Relaxed structures: Fm-3m PbTe(100) on Cmcm CaPtO3(001)

3 cells of PbTe(100) on 4 of CaPtO3(001), with [001] along [100]; the film is strained by +0.9% and −3.4% in the plane and +0.3% along its normal. The learned potential PET-MAD placed the film on the substrate, for up to three pairs of terminations. DFT then relaxed up to 6 Å on each side of the interface, with the rest of the substrate held and the rest of the film rigid, and the same atoms of each slab alone.

The interface (24 Ca, 72 O, 21 Pb, 24 Pt and 21 Te atoms), relaxed in r2SCAN+rVV10:
162
Lattice="-6.284 0 0 -3.142 -9.8489 0 0 0 57.6" pbc="T T F"
O -9.204 -9.311 6.714
O -7.633 -4.387 6.714
Ca -8.104 -7.371 6.986
Ca -6.533 -2.447 6.986
O -6.288 -6.183 8.295
O -3.095 -6.153 8.307
O -4.717 -1.259 8.295
O -1.524 -1.229 8.307
Pt -9.384 -9.824 8.605
Pt -7.813 -4.9 8.605
Pt -4.673 -4.974 8.666
Pt -3.102 -0.05 8.666
O -7.788 -8.592 8.94
O -6.217 -3.668 8.94
O -4.708 -8.62 8.976
O -3.137 -3.695 8.976
Ca -6.292 -7.402 10.411
Ca -4.721 -2.478 10.411
Ca -3.124 -7.43 10.456
O -4.707 -5.773 10.49
O -7.871 -5.727 10.474
Ca -1.553 -2.506 10.456
O -6.299 -0.802 10.474
O -3.136 -0.849 10.49
O -7.853 -8.587 11.95
O -6.282 -3.662 11.95
O -4.716 -8.583 11.959
O -3.145 -3.659 11.959
Pt -4.713 -4.924 12.294
Pt -1.571 -4.924 12.294
Pt -3.142 0 12.294
Pt 0 0 12.294
O -6.284 -6.195 12.642
O -3.142 -6.195 12.642
O -4.713 -1.271 12.642
O -1.571 -1.271 12.642
O -6.284 -9.031 14.133
O -3.142 -9.031 14.133
Ca -7.855 -7.375 14.133
Ca -4.713 -7.375 14.133
O -4.713 -4.107 14.133
O -1.571 -4.107 14.133
Ca -6.284 -2.45 14.133
Ca -3.142 -2.45 14.133
O -6.284 -6.195 15.625
O -3.142 -6.195 15.625
O -4.713 -1.271 15.625
O -1.571 -1.271 15.625
Pt -4.713 -4.924 15.972
Pt -1.571 -4.924 15.972
Pt -3.142 0 15.972
Pt 0 0 15.972
O -7.855 -8.578 16.32
O -4.713 -8.578 16.32
O -6.284 -3.654 16.32
O -3.142 -3.654 16.32
Ca -6.284 -7.398 17.812
Ca -3.142 -7.398 17.812
O -7.855 -5.742 17.812
O -4.713 -5.742 17.812
Ca -4.713 -2.474 17.812
Ca -1.571 -2.474 17.812
O -6.284 -0.818 17.812
O -3.142 -0.818 17.812
O -7.855 -8.578 19.303
O -4.713 -8.578 19.303
O -6.284 -3.654 19.303
O -3.142 -3.654 19.303
Pt -4.713 -4.924 19.651
Pt -1.571 -4.924 19.651
Pt -3.142 0 19.651
Pt 0 0 19.651
O -6.284 -6.195 19.998
O -3.142 -6.195 19.998
O -4.713 -1.271 19.998
O -1.571 -1.271 19.998
O -6.284 -9.031 21.49
O -3.142 -9.031 21.49
Ca -7.855 -7.375 21.49
Ca -4.713 -7.375 21.49
O -4.713 -4.107 21.49
O -1.571 -4.107 21.49
Ca -6.284 -2.45 21.49
Ca -3.142 -2.45 21.49
O -6.284 -6.195 22.982
O -3.142 -6.195 22.982
O -4.713 -1.271 22.982
O -1.571 -1.271 22.982
Pt -4.713 -4.928 23.318
Pt -1.572 -4.924 23.327
Pt -6.285 -0.014 23.33
Pt -3.139 -0.009 23.331
O -7.856 -8.598 23.69
O -4.71 -8.597 23.683
O -6.283 -3.659 23.664
O -3.144 -3.661 23.675
Ca -6.296 -7.391 25.145
O -4.717 -5.751 25.129
O -6.286 -0.839 25.127
Ca -3.126 -7.409 25.183
O -7.86 -5.719 25.156
Ca -4.726 -2.469 25.18
Ca -1.55 -2.495 25.218
O -3.137 -0.826 25.169
O -6.303 -3.723 26.643
O -3.115 -3.702 26.65
O -7.821 -8.564 26.721
O -4.66 -8.581 26.663
Pt -6.232 -9.837 26.993
Pt -4.72 -4.942 26.956
Pt -9.395 -9.842 27.101
Pt -7.845 -4.987 27.087
O -6.262 -6.207 27.289
O -3.174 -6.233 27.317
O -4.657 -1.216 27.392
O -1.571 -1.235 27.435
Ca -4.825 -7.282 28.56
Ca -3.31 -2.535 28.565
O -6.116 -9.17 28.902
O -4.564 -4.399 28.873
Pb -8.183 -8.432 29.283
Te -1.647 -4.951 29.768
Pb -1.876 -0.45 30.819
Pb -5.247 -4.425 30.95
Te -4.911 -1.142 31.271
Te -4.49 -7.516 31.607
Pb -4.858 -1.12 34.405
Te -1.717 -1.152 34.526
Pb -4.85 -7.728 34.626
Te -4.867 -4.419 34.647
Te -7.983 -7.7 34.655
Pb -1.73 -4.458 34.724
Pb -7.992 -7.704 37.825
Te -4.85 -7.704 37.825
Pb -4.85 -4.421 37.825
Te -1.708 -4.421 37.825
Te -4.85 -1.138 37.825
Pb -1.708 -1.138 37.825
Te -7.992 -7.704 41.088
Pb -4.85 -7.704 41.088
Te -4.85 -4.421 41.088
Pb -1.708 -4.421 41.088
Pb -4.85 -1.138 41.088
Te -1.708 -1.138 41.088
Pb -7.992 -7.704 44.352
Te -4.85 -7.704 44.352
Pb -4.85 -4.421 44.352
Te -1.708 -4.421 44.352
Te -4.85 -1.138 44.352
Pb -1.708 -1.138 44.352
Te -7.988 -7.718 47.627
Te -4.846 -4.435 47.627
Te -1.704 -1.152 47.627
Pb -4.846 -7.707 47.745
Pb -1.704 -4.424 47.745
Pb -4.846 -1.141 47.745
Pb -7.995 -7.687 50.706
Pb -4.853 -4.404 50.706
Pb -1.711 -1.121 50.706
Te -4.852 -7.708 50.881
Te -1.71 -4.425 50.881
Te -4.852 -1.142 50.881

The strained slab of Fm-3m PbTe(100) alone (21 Pb and 21 Te atoms), relaxed in r2SCAN+rVV10:
42
Lattice="-6.284 0 0 -3.142 -9.8489 0 0 0 33.6" pbc="T T F"
Te -4.861 -7.731 7.006
Te -1.72 -4.45 7.016
Te -4.863 -1.163 7.009
Pb -8.002 -7.628 7.192
Pb -4.867 -4.347 7.183
Pb -1.721 -1.063 7.188
Pb -4.861 -7.715 10.148
Pb -1.721 -4.435 10.154
Pb -4.862 -1.152 10.154
Te -8.004 -7.73 10.265
Te -4.861 -4.446 10.264
Te -1.72 -1.165 10.265
Pb -8.005 -7.7 13.538
Te -4.862 -7.7 13.538
Pb -4.862 -4.418 13.538
Te -1.72 -4.418 13.538
Te -4.862 -1.135 13.538
Pb -1.72 -1.135 13.538
Te -8.005 -7.7 16.801
Pb -4.862 -7.7 16.801
Te -4.862 -4.418 16.801
Pb -1.72 -4.418 16.801
Pb -4.862 -1.135 16.801
Te -1.72 -1.135 16.801
Pb -8.005 -7.7 20.065
Te -4.862 -7.7 20.065
Pb -4.862 -4.418 20.065
Te -1.72 -4.418 20.065
Te -4.862 -1.135 20.065
Pb -1.72 -1.135 20.065
Te -8 -7.714 23.34
Te -4.858 -4.431 23.34
Te -1.716 -1.148 23.34
Pb -4.859 -7.703 23.458
Pb -1.717 -4.42 23.458
Pb -4.859 -1.137 23.458
Pb -8.008 -7.683 26.418
Pb -4.866 -4.4 26.418
Pb -1.724 -1.117 26.418
Te -4.865 -7.704 26.594
Te -1.723 -4.421 26.594
Te -4.865 -1.138 26.594
